Relaxed point defects in AlSbO4 (P-421m)

Each is one defect in a periodic cell, named by the atoms that it adds and removes. Nearby atoms may have rearranged, and its site needn't be the most stable one. Unless it was free, the lattice is the bulk crystal's, which may come from another functional.

Al in place of one O atom (Al17O63Sb16, charge +4, atomic moments summing to 0.7 μB), loosely relaxed in r2SCAN:
96
Lattice="0 9.0767 -5.9565 9.0767 0 -5.9565 -9.0767 0 -5.9565" pbc="T T T"
O -0.875 7.66 -15.689
Sb -2.239 9.072 -15.736
Sb 2.267 9.074 -15.742
O -1.43 5.391 -14.164
O -3.136 8.245 -14.163
Sb -0.043 6.815 -14.094
O 1.364 8.243 -14.149
O -0.917 3.182 -12.679
Al -2.249 4.564 -12.664
O 0.913 5.92 -12.657
O -5.491 7.684 -12.663
Al 2.309 8.864 -12.691
Al -2.307 9.065 -12.661
Al 2.265 4.549 -12.648
O -3.646 5.91 -12.638
O -0.936 7.718 -12.639
O 3.654 7.67 -12.632
Al -0.012 2.286 -11.273
O 1.335 3.644 -11.268
O -3.158 3.695 -11.256
O 3.187 5.439 -11.255
O -1.353 5.453 -11.255
Al -0.037 6.792 -11.253
O 1.341 8.157 -11.255
O -1.365 0.936 -11.242
Al 4.568 6.804 -11.233
Al -4.5 6.881 -11.223
O -7.731 8.173 -11.24
O -3.206 8.196 -11.25
O 5.885 8.21 -11.232
O -5.831 5.539 -11.141
O -5.546 3.039 -9.89
O -0.882 3.157 -9.765
Sb -2.26 4.591 -9.779
Sb 2.269 4.563 -9.838
Sb 6.761 4.551 -9.777
O -0.885 7.662 -9.752
Sb -2.304 9.062 -9.773
O -3.637 1.437 -9.714
O 0.878 1.438 -9.747
O 3.604 3.094 -9.704
Sb -6.788 4.678 -9.694
O 0.848 5.947 -9.7
O -8.219 5.991 -9.725
O -3.637 6.007 -9.734
O 5.373 5.955 -9.728
O 3.649 7.616 -9.729
O -5.387 7.69 -9.692
Sb 2.238 8.964 -9.743
O -5.963 0.833 -8.234
O -1.357 0.854 -8.178
Sb 4.523 2.246 -8.165
Sb -4.572 2.26 -8.157
Sb -0.036 2.293 -8.193
O -7.665 3.713 -8.219
O -3.212 3.72 -8.245
O 5.866 3.703 -8.178
O 3.093 5.323 -8.176
O -5.881 5.397 -8.152
O -1.415 5.391 -8.175
O 1.337 8.242 -8.178
O -3.119 8.25 -8.164
O 3.104 0.85 -8.149
Sb -4.483 6.821 -8.14
Sb -0.066 6.833 -8.148
Sb 4.564 6.824 -8.142
Al -6.825 0.01 -6.68
Al 6.845 0.004 -6.686
O -8.157 1.386 -6.716
O -3.641 1.369 -6.715
O 5.478 1.397 -6.707
O -5.482 3.162 -6.705
O -0.968 3.192 -6.719
Al -2.329 4.564 -6.69
O -3.609 5.918 -6.669
O 0.886 5.913 -6.713
O -0.929 7.714 -6.665
O 0.989 1.536 -6.567
O 3.468 3.11 -6.622
Al 2.366 4.901 -6.578
Al 2.257 2.302 -5.47
O 3.198 0.827 -5.301
O -5.899 0.892 -5.291
O -1.416 0.868 -5.3
Al -4.557 2.245 -5.303
Al -0.351 2.265 -5.284
Al 4.862 2.278 -5.256
O -3.199 3.616 -5.281
O 1.376 3.809 -5.302
O -1.368 5.424 -5.275
Al -0.04 6.82 -5.269
O 1.002 1.542 -3.949
O -3.693 1.411 -3.778
O -0.903 3.123 -3.775
O -1.345 0.844 -2.287
Sb 0.017 2.293 -2.212

Al in place of one Sb atom (Al17O64Sb15, charge -2), relaxed in r2SCAN:
96
Lattice="0 9.0767 -5.9565 9.0767 0 -5.9565 -9.0767 0 -5.9565" pbc="T T T"
O -0.85 7.658 -15.662
O -1.407 5.397 -14.121
Sb 0.007 6.811 -14.073
O -3.132 8.212 -14.12
O 1.431 8.182 -14.118
O -0.907 3.175 -12.61
Al -2.267 4.535 -12.611
Al 2.271 4.537 -12.602
O -3.629 5.897 -12.61
O 0.906 5.893 -12.611
O -5.445 7.713 -12.611
O -0.904 7.705 -12.611
O 3.63 7.714 -12.604
Al -6.808 9.076 -12.611
Al 6.807 9.073 -12.601
O -1.355 0.911 -11.224
O -3.18 3.631 -11.214
O 1.357 3.622 -11.224
O -5.904 5.438 -11.224
O -1.363 5.448 -11.214
O 3.159 5.424 -11.177
Al -4.538 6.805 -11.196
Al -0.001 6.803 -11.207
Al 4.539 6.805 -11.207
O -7.711 8.162 -11.214
O -3.17 8.172 -11.224
O 1.356 8.167 -11.211
O 5.919 8.186 -11.175
Al 0.001 2.267 -11.132
Sb -6.807 4.536 -9.763
Sb 6.814 4.53 -9.758
Sb -2.268 9.074 -9.761
Sb -2.221 0.046 -9.715
Sb 2.22 0.047 -9.74
O -3.686 1.416 -9.706
O 0.849 1.418 -9.662
O -5.406 3.123 -9.705
O -0.848 3.115 -9.662
O 3.688 3.118 -9.705
Sb -2.219 4.487 -9.741
Sb 2.223 4.489 -9.715
O -8.22 5.938 -9.705
O -3.666 5.934 -9.703
O 5.402 5.941 -9.702
O 0.852 5.954 -9.705
O -5.409 7.677 -9.703
O -0.855 7.674 -9.705
O 3.675 7.669 -9.702
O 3.163 0.837 -8.162
O -5.945 0.858 -8.164
O -1.387 0.881 -8.165
O -7.666 3.679 -8.167
O -3.162 3.698 -8.162
O 1.387 3.654 -8.166
O 5.947 3.675 -8.164
O -5.952 5.391 -8.164
O -1.431 5.43 -8.162
O 3.132 5.399 -8.163
O -3.124 8.22 -8.163
O 1.409 8.214 -8.164
Sb -4.533 2.274 -8.117
Al 0.001 2.268 -8.114
Sb 4.534 2.261 -8.116
Sb -4.537 6.805 -8.114
Sb -0.006 6.801 -8.116
Sb 4.54 6.804 -8.116
Al -2.228 0.038 -6.695
Al 2.192 0.075 -6.67
O -8.168 1.359 -6.653
O -3.638 1.362 -6.654
O 0.892 1.376 -6.732
O 5.451 1.362 -6.654
O -5.451 3.172 -6.654
O -0.891 3.159 -6.734
O 3.639 3.172 -6.654
Al -2.193 4.461 -6.671
Al 2.23 4.497 -6.695
O 0.905 5.905 -6.654
O -0.904 7.718 -6.654
O -3.628 5.896 -6.647
Al -0.001 2.268 -5.393
O -5.895 0.902 -5.257
O -1.362 0.904 -5.261
O 3.177 0.912 -5.255
Al -4.54 2.266 -5.251
Al 4.541 2.268 -5.251
O -3.175 3.622 -5.255
O 1.364 3.63 -5.261
O -1.355 5.443 -5.254
Al 0.002 6.808 -5.251
Sb 2.263 0.004 -3.802
O 0.859 1.408 -3.755
O -0.857 3.125 -3.757
O -3.67 1.41 -3.748
O -1.411 0.856 -2.21
Sb 0 2.266 -2.16

Al in place of one Sb atom (Al17O64Sb15, charge -1, atomic moments summing to 0.9 μB), loosely relaxed in r2SCAN:
96
Lattice="0 9.0767 -5.9565 9.0767 0 -5.9565 -9.0767 0 -5.9565" pbc="T T T"
O -0.849 7.661 -15.659
O -1.407 5.395 -14.122
Sb 0.006 6.806 -14.072
O -3.127 8.216 -14.122
O 1.424 8.193 -14.112
O -0.908 3.175 -12.609
Al -2.267 4.535 -12.611
Al 2.271 4.537 -12.601
O -3.63 5.898 -12.612
O 0.907 5.895 -12.61
O -5.445 7.712 -12.613
O -0.905 7.708 -12.612
O 3.634 7.71 -12.605
Al 6.807 9.073 -12.601
O -1.354 0.912 -11.221
O -3.18 3.631 -11.214
O 1.356 3.622 -11.221
O -5.908 5.435 -11.222
O -1.363 5.447 -11.214
O 3.16 5.426 -11.179
Al -4.538 6.805 -11.199
Al -0.004 6.798 -11.208
Al 4.539 6.805 -11.204
O -7.712 8.163 -11.214
O -3.167 8.175 -11.222
O 1.351 8.178 -11.219
O 5.918 8.184 -11.178
Al 0.001 2.267 -11.14
Sb -6.807 4.536 -9.759
Sb 6.812 4.533 -9.754
Sb -2.269 9.075 -9.759
Sb -2.224 0.043 -9.719
Sb 2.225 0.044 -9.744
O -3.684 1.417 -9.702
O 0.85 1.417 -9.663
O -5.408 3.122 -9.708
O -0.85 3.117 -9.664
O 3.685 3.117 -9.702
Sb -2.223 4.491 -9.745
Sb 2.226 4.491 -9.719
O -8.221 5.936 -9.708
O -3.666 5.933 -9.704
O 5.403 5.941 -9.704
O 0.851 5.951 -9.702
O -5.41 7.677 -9.704
O -0.854 7.676 -9.708
O 3.674 7.669 -9.704
O 3.151 0.844 -8.155
O -5.948 0.86 -8.165
O -1.372 0.895 -8.151
Al 0 2.267 -8.164
O 1.373 3.639 -8.151
O -7.666 3.678 -8.169
O -3.15 3.691 -8.156
O 5.949 3.675 -8.165
O -5.951 5.392 -8.163
O -1.423 5.418 -8.156
O 3.128 5.394 -8.166
O -3.125 8.219 -8.163
O 1.407 8.216 -8.165
Sb -4.538 2.272 -8.116
Sb 4.539 2.262 -8.116
Sb -4.538 6.805 -8.121
Sb -0.004 6.805 -8.116
Sb 4.539 6.804 -8.117
Al -6.808 -0.001 -6.654
Al -2.241 0.025 -6.693
Al 2.238 0.03 -6.671
O -8.168 1.358 -6.651
O -3.635 1.361 -6.656
O 0.887 1.38 -6.726
O 5.449 1.36 -6.653
O -5.448 3.174 -6.653
O -0.886 3.154 -6.727
O 3.636 3.173 -6.656
Al -2.236 4.504 -6.671
Al 2.242 4.509 -6.693
O 0.907 5.903 -6.656
O -0.906 7.716 -6.654
O -3.633 5.901 -6.648
O -5.895 0.903 -5.257
O -1.352 0.914 -5.273
O 3.166 0.916 -5.262
Al -4.544 2.262 -5.252
Al 0 2.268 -5.333
Al 4.546 2.272 -5.252
O -3.165 3.617 -5.263
O 1.354 3.62 -5.273
O -1.35 5.433 -5.263
Al 0.005 6.813 -5.252
Sb 2.266 0.001 -3.797
O -3.668 1.412 -3.751
O 0.859 1.408 -3.755
O -0.858 3.126 -3.754
O -1.41 0.856 -2.212
Sb 0.001 2.266 -2.152

Sb in place of one O atom (Al16O63Sb17, charge +1), loosely relaxed in r2SCAN:
96
Lattice="0 9.0767 -5.9565 9.0767 0 -5.9565 -9.0767 0 -5.9565" pbc="T T T"
O -0.889 7.671 -15.661
O -1.39 5.387 -14.151
Sb 0.001 6.829 -14.091
O -3.158 8.266 -14.134
O 1.36 8.257 -14.131
O -0.965 3.117 -12.656
Al -2.05 4.547 -12.649
Al 2.234 4.526 -12.62
O 0.885 5.913 -12.638
O -3.57 6.01 -12.551
O -0.956 7.699 -12.641
O 3.571 7.705 -12.609
O -5.455 7.773 -12.601
Al 6.768 9.047 -12.63
O 1.266 3.591 -11.372
O -1.393 0.861 -11.265
Al -0.048 2.237 -11.261
O -3.364 3.784 -11.348
O -5.765 5.412 -11.154
O -1.353 5.442 -11.221
O 3.126 5.393 -11.209
Al -0.015 6.827 -11.231
Al 4.464 6.764 -11.205
O -7.743 8.149 -11.248
O -3.208 8.238 -11.229
O 1.304 8.177 -11.236
O 5.833 8.179 -11.203
Al -4.541 7.027 -11.148
O -1.114 3.056 -9.905
Sb -2.278 0.004 -9.782
Sb 2.197 0.023 -9.785
O 0.785 1.352 -9.83
Sb 2.13 4.417 -9.804
Sb -2.317 4.564 -9.771
Sb 6.74 4.553 -9.751
O -0.948 7.687 -9.758
Sb 2.197 9.05 -9.76
O -3.671 1.429 -9.716
O 3.731 3.039 -9.712
O -5.427 3.104 -9.742
Sb -6.806 4.558 -9.712
O -8.182 5.996 -9.727
O -3.667 6.026 -9.703
O 5.405 6.011 -9.699
O 0.797 6.078 -9.716
O 3.594 7.639 -9.717
O -5.453 7.695 -9.68
O -5.971 0.847 -8.204
O -1.443 0.847 -8.178
O 3.082 0.859 -8.173
Sb 4.562 2.159 -8.188
Sb -0.094 2.289 -8.175
O -7.705 3.683 -8.174
O -3.185 3.711 -8.189
O -5.944 5.39 -8.157
O -1.415 5.375 -8.179
Sb -0.099 6.885 -8.178
O -3.185 8.242 -8.18
O 1.366 8.222 -8.157
Sb -4.571 2.275 -8.131
O 5.826 3.764 -8.063
Sb -4.569 6.83 -8.098
Sb 4.521 6.915 -8.144
O 3.479 5.326 -7.902
Sb 1.527 4.169 -6.913
Al -6.845 0.016 -6.674
Al -2.289 0.019 -6.682
Al 2.193 0.014 -6.666
O -8.206 1.329 -6.7
O 5.445 1.321 -6.673
O -3.646 1.385 -6.681
O -5.483 3.166 -6.681
O -3.655 5.916 -6.655
O 0.772 6.001 -6.664
O -0.995 7.718 -6.677
O 0.88 1.383 -6.583
O 3.66 3.018 -6.627
Al -2.313 4.553 -6.642
O -0.989 3.224 -6.519
Al 4.372 4.63 -6.443
O -5.91 0.892 -5.275
O -1.401 0.879 -5.289
Al -4.571 2.274 -5.279
O -3.257 3.672 -5.25
O 3.148 0.849 -5.248
Al 4.507 2.067 -5.229
Al -0.142 2.188 -5.222
O -1.4 5.473 -5.225
Al -0.082 6.863 -5.242
O 1.183 3.587 -4.997
Sb -2.28 0.014 -3.802
O -3.635 1.404 -3.796
O 0.778 1.354 -3.753
O -1.02 3.06 -3.699
O -1.429 0.834 -2.211
Sb -0.016 2.25 -2.188

Sb in place of one O atom (Al16O63Sb17, charge +3), loosely relaxed in r2SCAN:
96
Lattice="0 9.0767 -5.9565 9.0767 0 -5.9565 -9.0767 0 -5.9565" pbc="T T T"
O -0.916 7.643 -15.699
Sb -2.329 9.011 -15.688
O -1.391 5.396 -14.106
Sb -0.077 6.885 -14.101
O -3.194 8.213 -14.111
O 1.334 8.27 -14.121
O -0.845 3.228 -12.564
Al -2.316 4.591 -12.593
O -3.647 5.909 -12.606
O 0.828 6.058 -12.579
O -5.495 7.692 -12.609
O -0.976 7.729 -12.611
O 3.58 7.744 -12.624
Al 6.729 9.022 -12.625
Al -6.829 9.052 -12.61
Al -2.287 9.051 -12.607
Sb 1.616 4.282 -12.391
O 3.397 5.419 -11.29
O -1.456 0.808 -11.226
Al -0.248 2.058 -11.189
O -3.187 3.634 -11.194
O -5.886 5.431 -11.205
O -1.367 5.458 -11.187
Al -4.557 6.809 -11.218
Al 4.47 6.972 -11.16
O -7.784 8.213 -11.215
O -3.231 8.166 -11.206
O 1.313 8.204 -11.211
O 5.83 8.17 -11.211
Al -0.081 6.918 -11.143
O 0.85 1.477 -9.766
Sb -6.778 4.543 -9.758
Sb -2.292 9.061 -9.764
Sb 2.214 0.008 -9.747
O -3.656 1.398 -9.738
O -5.401 3.095 -9.662
O -0.898 3.108 -9.714
O 3.766 3.07 -9.706
Sb -2.306 4.558 -9.736
Sb 6.773 4.565 -9.722
O -3.699 5.975 -9.683
O 5.405 5.993 -9.693
O 0.856 6.088 -9.675
O -5.491 7.644 -9.729
O -0.931 7.682 -9.661
O 3.609 7.661 -9.673
Sb 2.169 4.441 -9.649
O -8.157 6.008 -9.646
O -7.839 3.662 -8.35
O -5.973 0.849 -8.152
O -1.423 0.83 -8.196
O 3.103 0.854 -8.178
Sb -4.503 2.134 -8.158
O -1.368 5.353 -8.171
Sb -4.6 6.907 -8.163
O -3.188 8.238 -8.169
Sb -0.009 2.233 -8.11
Sb 4.528 2.267 -8.098
O -3.245 3.738 -8.056
O 5.958 3.684 -8.139
O -5.825 5.27 -8.054
O 3.108 5.346 -8.139
Sb 0.003 6.836 -8.096
Sb 4.479 6.774 -8.102
O 1.344 8.297 -8.126
O 1.34 3.639 -7.982
Al 2.226 0.037 -6.651
Al -1.985 4.53 -6.664
O -3.592 5.975 -6.704
O -3.613 1.318 -6.644
O 0.877 1.336 -6.642
O 5.423 1.353 -6.646
O -8.188 1.458 -6.624
O -5.406 3.031 -6.623
O -0.936 3.098 -6.636
O 3.621 3.166 -6.635
Al 2.242 4.513 -6.616
O 0.901 5.916 -6.632
O -0.975 7.669 -6.645
Al -4.595 4.565 -6.428
O -3.28 3.764 -5.37
O -5.92 0.858 -5.256
O -1.375 0.876 -5.26
Al 4.506 2.266 -5.257
O 3.156 0.899 -5.228
Al -4.54 2.051 -5.184
Al -0.01 2.24 -5.244
O 1.337 3.634 -5.217
O -1.318 5.412 -5.214
Al 0.018 6.81 -5.248
Sb 2.213 0.003 -3.786
O -1.001 3.067 -3.773
O -3.637 1.394 -3.729
O 0.798 1.392 -3.744
O -1.461 0.818 -2.165
Sb -0.116 2.199 -2.198

Sb in place of one O atom (Al16O63Sb17, charge +5), loosely relaxed in r2SCAN:
96
Lattice="0 9.0767 -5.9565 9.0767 0 -5.9565 -9.0767 0 -5.9565" pbc="T T T"
O -0.81 7.78 -15.725
O -1.472 5.481 -14.14
Sb -0.015 6.838 -14.092
O -3.1 8.216 -14.087
O 1.454 8.175 -14.121
Al 2.529 4.68 -12.781
O -0.982 3.28 -12.75
Al -2.457 4.595 -12.682
O 0.883 5.779 -12.565
O -3.629 5.956 -12.576
O -5.398 7.745 -12.603
O -0.873 7.722 -12.6
O 3.63 7.728 -12.61
Al 0.087 0.383 -11.391
Sb 0.165 3.841 -11.311
O -1.529 0.936 -11.224
O -3.188 3.682 -11.209
O -1.236 5.316 -11.198
O 3.134 5.432 -11.23
O -5.932 5.492 -11.209
Al 4.556 6.841 -11.21
Al -4.542 6.852 -11.202
Al 0.065 6.979 -11.191
O -7.695 8.237 -11.219
O -3.145 8.203 -11.209
O 1.407 8.182 -11.223
O 5.864 8.16 -11.212
O 0.796 1.272 -9.801
Sb -6.82 4.54 -9.781
Sb 6.793 4.542 -9.761
Sb -2.378 0.002 -9.725
Sb 2.379 0.026 -9.7
O -3.71 1.441 -9.703
O -5.395 3.171 -9.692
O -0.892 3.246 -9.694
O 3.639 3.153 -9.734
Sb -2.41 4.58 -9.677
O -8.255 5.933 -9.696
O 0.867 5.926 -9.719
O 5.343 5.926 -9.702
O -3.67 6.027 -9.724
O -5.347 7.715 -9.708
O -0.836 7.702 -9.701
O 3.674 7.658 -9.694
Sb 2.426 4.674 -9.619
O -5.921 5.483 -8.263
O -5.934 0.886 -8.18
O -1.44 0.891 -8.202
Sb 0.011 2.234 -8.161
O 1.43 3.67 -8.234
O 5.895 3.717 -8.183
O -1.459 5.494 -8.157
O -3.085 8.235 -8.159
O 1.454 8.214 -8.167
O 3.118 0.906 -8.134
Sb -4.555 2.288 -8.113
Sb 4.514 2.304 -8.111
O -7.639 3.681 -8.132
O -3.163 3.698 -8.126
O 3.151 5.469 -8.055
Sb -4.505 6.872 -8.109
Sb -0.004 6.866 -8.099
Sb 4.578 6.851 -8.109
Al -6.615 0.003 -6.711
Al 2.277 0.026 -6.655
Al 6.638 0.055 -6.673
O -8.167 1.337 -6.689
O -3.649 1.385 -6.664
O 0.906 1.359 -6.694
O 5.398 1.406 -6.65
O -0.886 3.199 -6.724
O 3.618 3.222 -6.659
Al -2.269 4.535 -6.657
O -3.677 5.889 -6.657
O 0.868 5.901 -6.664
Al -2.263 0.057 -6.648
O -5.481 3.208 -6.637
Al 2.255 4.542 -6.629
O -0.781 7.91 -6.549
O -5.883 0.936 -5.255
O -1.353 0.95 -5.264
O 3.174 0.933 -5.258
Al -4.508 2.286 -5.253
Al -0.007 2.295 -5.299
O -3.174 3.632 -5.26
O 1.343 3.641 -5.27
O -1.406 5.463 -5.27
Al 4.494 2.299 -5.247
Al -0.038 6.655 -5.233
Sb 2.294 0.02 -3.804
Sb -2.264 0.058 -3.803
O 0.869 1.407 -3.782
O -0.847 3.165 -3.753
O -3.704 1.438 -3.728
O -1.426 0.91 -2.189
Sb 0.026 2.248 -2.235

Sb in place of one O atom (Al16O63Sb17, charge -1), loosely relaxed in r2SCAN:
96
Lattice="0 9.0767 -5.9565 9.0767 0 -5.9565 -9.0767 0 -5.9565" pbc="T T T"
O -0.915 7.686 -15.625
O -1.411 5.401 -14.145
Sb -0.006 6.846 -14.067
O -3.18 8.276 -14.134
O 1.345 8.291 -14.131
O -0.98 3.118 -12.675
Al -2.081 4.542 -12.66
O 0.886 5.922 -12.653
Al 2.237 4.52 -12.636
O -3.598 5.989 -12.575
O -0.979 7.717 -12.64
O 3.562 7.696 -12.613
O -5.454 7.78 -12.58
Al 6.828 8.983 -12.637
O 1.255 3.586 -11.413
O -3.393 3.775 -11.376
O -1.371 0.832 -11.271
Al -0.053 2.243 -11.273
Al -0.035 6.837 -11.253
O 1.28 8.226 -11.273
O 3.166 5.344 -11.234
O -1.395 5.442 -11.246
Al 4.449 6.74 -11.209
O -3.194 8.217 -11.227
O 5.847 8.154 -11.205
O -7.789 8.28 -11.199
O -5.669 5.399 -11.097
Al -4.543 7.007 -11.139
O -1.159 3.041 -9.971
O 0.915 6.073 -9.989
Sb -2.297 0.022 -9.785
Sb 2.217 0.065 -9.771
O 0.812 1.4 -9.833
O -5.456 3.087 -9.755
Sb 2.073 4.428 -9.822
Sb -2.36 4.541 -9.796
Sb 6.741 4.557 -9.757
Sb 2.176 9.031 -9.766
O -3.695 1.419 -9.743
O 3.757 3.012 -9.711
Sb -6.819 4.576 -9.739
O -3.668 6.049 -9.708
O 5.389 6.004 -9.691
O -0.891 7.638 -9.726
O 3.597 7.637 -9.737
O -5.46 7.705 -9.679
Sb -2.226 9.027 -9.742
O -8.198 6.005 -9.624
O -5.965 0.836 -8.21
O 3.103 0.848 -8.16
O -1.454 0.866 -8.184
Sb 4.589 2.146 -8.191
Sb -0.07 2.323 -8.191
O -7.699 3.676 -8.19
O -3.239 3.656 -8.205
O -1.591 5.332 -8.206
O -5.931 5.374 -8.17
Sb 0.052 6.669 -8.166
O -3.175 8.221 -8.166
O 1.405 8.229 -8.159
Sb -4.605 2.261 -8.138
O 5.837 3.76 -8.085
Sb -4.568 6.824 -8.103
Sb 4.498 6.922 -8.14
O 3.433 5.35 -7.901
Sb 1.316 4.406 -6.933
Al -6.861 0.015 -6.669
Al -2.302 0.041 -6.679
Al 2.18 0.037 -6.673
O -8.204 1.344 -6.712
O 5.463 1.296 -6.672
O -3.649 1.38 -6.679
O 3.66 3.004 -6.662
O -5.494 3.146 -6.674
Al -2.347 4.551 -6.663
O -0.94 7.665 -6.675
O 0.863 1.385 -6.608
O -3.679 5.905 -6.648
O -0.973 3.277 -6.474
Al 4.311 4.62 -6.466
O 1.131 6.094 -6.074
O 3.14 0.843 -5.251
O -5.889 0.899 -5.279
O -1.391 0.878 -5.28
Al 4.484 2.073 -5.256
Al -4.557 2.263 -5.268
O -3.256 3.666 -5.253
Al -0.116 2.195 -5.238
O -1.421 5.498 -5.222
Al -0.101 6.935 -5.195
O 1.216 3.573 -5.028
O -3.598 1.356 -3.785
O 0.78 1.364 -3.763
O -1.004 3.075 -3.705
O -1.412 0.826 -2.206
Sb -0.016 2.254 -2.196

Sb in place of one O atom (Al16O63Sb17, charge -3), loosely relaxed in r2SCAN:
96
Lattice="0 9.0767 -5.9565 9.0767 0 -5.9565 -9.0767 0 -5.9565" pbc="T T T"
O -0.918 7.739 -15.656
Sb 2.331 9.063 -15.744
O 1.428 8.247 -14.154
O -1.412 5.416 -14.131
Sb -0.033 6.871 -14.053
O -3.132 8.262 -14.115
O -0.99 3.15 -12.658
Al -2.269 4.539 -12.639
Al 2.257 4.534 -12.581
O -3.552 5.942 -12.647
O 0.891 5.945 -12.636
O -5.4 7.74 -12.594
O 3.611 7.707 -12.628
O -0.931 7.755 -12.596
Al 2.252 9.016 -12.611
Al -0.055 2.283 -11.264
O 1.303 3.56 -11.345
O -1.404 5.456 -11.254
O -1.462 0.983 -11.242
O -3.216 3.64 -11.246
Al -0.007 6.794 -11.231
Al 4.444 6.767 -11.186
Al -4.405 6.868 -11.191
O 1.429 8.102 -11.18
O -7.63 8.168 -11.245
O -3.172 8.21 -11.246
O 5.826 8.186 -11.236
O 3.12 5.394 -11.141
O -5.475 5.449 -11.024
O 0.802 1.201 -9.94
O 0.784 5.979 -9.871
Sb -2.313 0.017 -9.797
O -0.9 3.121 -9.805
Sb -6.914 4.503 -9.761
Sb -2.268 4.499 -9.776
Sb 6.849 4.565 -9.773
O -0.893 7.744 -9.79
O -3.69 1.381 -9.716
O -5.392 3.014 -9.728
O 3.742 3.07 -9.735
Sb 2.052 4.419 -9.712
O 5.461 5.999 -9.723
O -3.537 6.066 -9.671
O -5.316 7.728 -9.685
O 3.713 7.705 -9.709
Sb -2.307 9.069 -9.734
O -8.299 6.123 -9.632
O -1.439 0.846 -8.189
O -5.928 0.857 -8.158
O 3.062 0.928 -8.164
Sb 0.183 1.985 -8.211
Sb 4.546 2.289 -8.163
O -3.249 3.657 -8.203
O 5.96 3.693 -8.2
Sb -0.022 6.961 -8.168
O 1.481 8.305 -8.199
Sb -4.582 2.263 -8.13
O -5.933 5.387 -8.121
O -1.672 5.352 -8.125
O 3.246 5.488 -8.11
Sb -4.547 6.765 -8.11
Sb 4.588 6.864 -8.125
O -3.125 8.199 -8.123
O -7.687 3.616 -7.983
Sb 0.313 4.418 -7.115
Al -6.793 0.016 -6.681
Al -2.281 0.054 -6.673
O -8.231 1.287 -6.679
O -3.625 1.389 -6.66
O 5.414 1.369 -6.695
O 3.687 3.225 -6.681
Al -2.53 4.493 -6.677
Al 6.792 0.002 -6.647
O -5.426 3.181 -6.636
O -3.714 5.885 -6.591
O 0.748 1.002 -6.545
O -1.161 3.156 -6.508
Al 2.9 4.846 -6.498
O -0.909 7.835 -6.501
O 1.331 5.835 -6.086
O 1.265 3.349 -5.753
O -5.865 0.909 -5.292
O 3.186 0.905 -5.309
Al -0.055 2.116 -5.287
Al -4.551 2.272 -5.254
O -1.314 5.444 -5.332
O -1.444 0.927 -5.236
Al 4.548 2.259 -5.247
O -3.251 3.67 -5.197
Al 0.055 6.936 -5.188
Sb 2.297 0.03 -3.824
O -3.689 1.358 -3.751
O 0.864 1.423 -3.77
O -0.822 3.149 -3.766
O -1.418 0.865 -2.226
Sb 0.012 2.279 -2.159

Sb in place of one O atom (Al16O63Sb17, charge +2, atomic moments summing to 0.8 μB), loosely relaxed in r2SCAN:
96
Lattice="0 9.0767 -5.9565 9.0767 0 -5.9565 -9.0767 0 -5.9565" pbc="T T T"
O -0.903 7.661 -15.658
Sb -2.305 9.055 -15.741
O -1.39 5.381 -14.151
Sb -0.001 6.826 -14.09
O -3.178 8.25 -14.135
O 1.351 8.267 -14.137
O -0.964 3.112 -12.642
Al -2.033 4.543 -12.647
Al 2.236 4.525 -12.637
O 0.887 5.917 -12.638
O -3.581 6.007 -12.554
O -0.964 7.698 -12.644
O 3.565 7.694 -12.612
O -5.474 7.762 -12.596
Al 2.214 9.065 -12.63
Al 6.771 9.054 -12.631
O 1.266 3.588 -11.395
Al -0.039 2.238 -11.255
O -3.338 3.773 -11.331
O -1.395 0.873 -11.236
O -5.792 5.381 -11.182
O -1.345 5.434 -11.216
O 3.116 5.385 -11.216
Al -0.014 6.836 -11.233
Al 4.451 6.754 -11.207
Al -4.542 7.029 -11.153
O -7.764 8.179 -11.231
O -3.213 8.238 -11.227
O 1.294 8.196 -11.245
O 5.824 8.167 -11.215
Sb 2.213 0.023 -9.778
O 0.816 1.411 -9.773
O -1.018 3.098 -9.817
Sb 2.111 4.403 -9.823
Sb -2.312 4.578 -9.761
Sb 6.738 4.551 -9.751
O -0.953 7.697 -9.764
Sb 2.193 9.051 -9.758
O -3.675 1.423 -9.718
O -5.432 3.098 -9.745
O 3.741 3.05 -9.714
Sb -6.804 4.553 -9.703
O -8.182 5.992 -9.73
O -3.679 6.017 -9.712
O 5.378 5.99 -9.69
O 0.799 6.091 -9.714
O 3.577 7.624 -9.715
O -5.459 7.682 -9.688
O -5.974 0.846 -8.204
O -1.456 0.832 -8.18
O 3.095 0.853 -8.17
Sb -0.112 2.233 -8.157
Sb 4.564 2.164 -8.188
O -7.71 3.681 -8.181
O -3.174 3.704 -8.196
O -5.942 5.39 -8.161
O -1.42 5.396 -8.172
Sb -0.105 6.902 -8.185
O -3.185 8.242 -8.182
O 1.355 8.234 -8.154
Sb -4.576 2.272 -8.132
O 5.825 3.765 -8.052
Sb -4.564 6.829 -8.103
Sb 4.491 6.9 -8.138
O 3.442 5.293 -7.853
Sb 1.58 4.224 -6.922
Al -6.852 0.026 -6.671
Al -2.305 0.005 -6.68
O -8.212 1.33 -6.69
O 5.44 1.325 -6.67
O -3.648 1.381 -6.684
O -5.477 3.169 -6.681
Al -2.324 4.572 -6.654
O -3.663 5.911 -6.654
O 0.793 6.018 -6.659
O -0.991 7.722 -6.672
O 0.882 1.395 -6.626
O 3.65 3.029 -6.62
O -0.95 3.224 -6.597
Al 4.411 4.61 -6.423
O 3.138 0.846 -5.255
O -5.917 0.9 -5.27
O -1.399 0.891 -5.3
Al -4.564 2.276 -5.28
O -3.225 3.657 -5.265
Al 4.497 2.053 -5.227
Al -0.132 2.195 -5.22
O -1.391 5.458 -5.235
Al -0.085 6.87 -5.236
O 1.195 3.603 -5.041
Sb -2.281 0.022 -3.804
O -3.634 1.407 -3.794
O 0.787 1.372 -3.762
O -1.004 3.069 -3.709
O -1.428 0.838 -2.21
Sb -0.019 2.248 -2.182
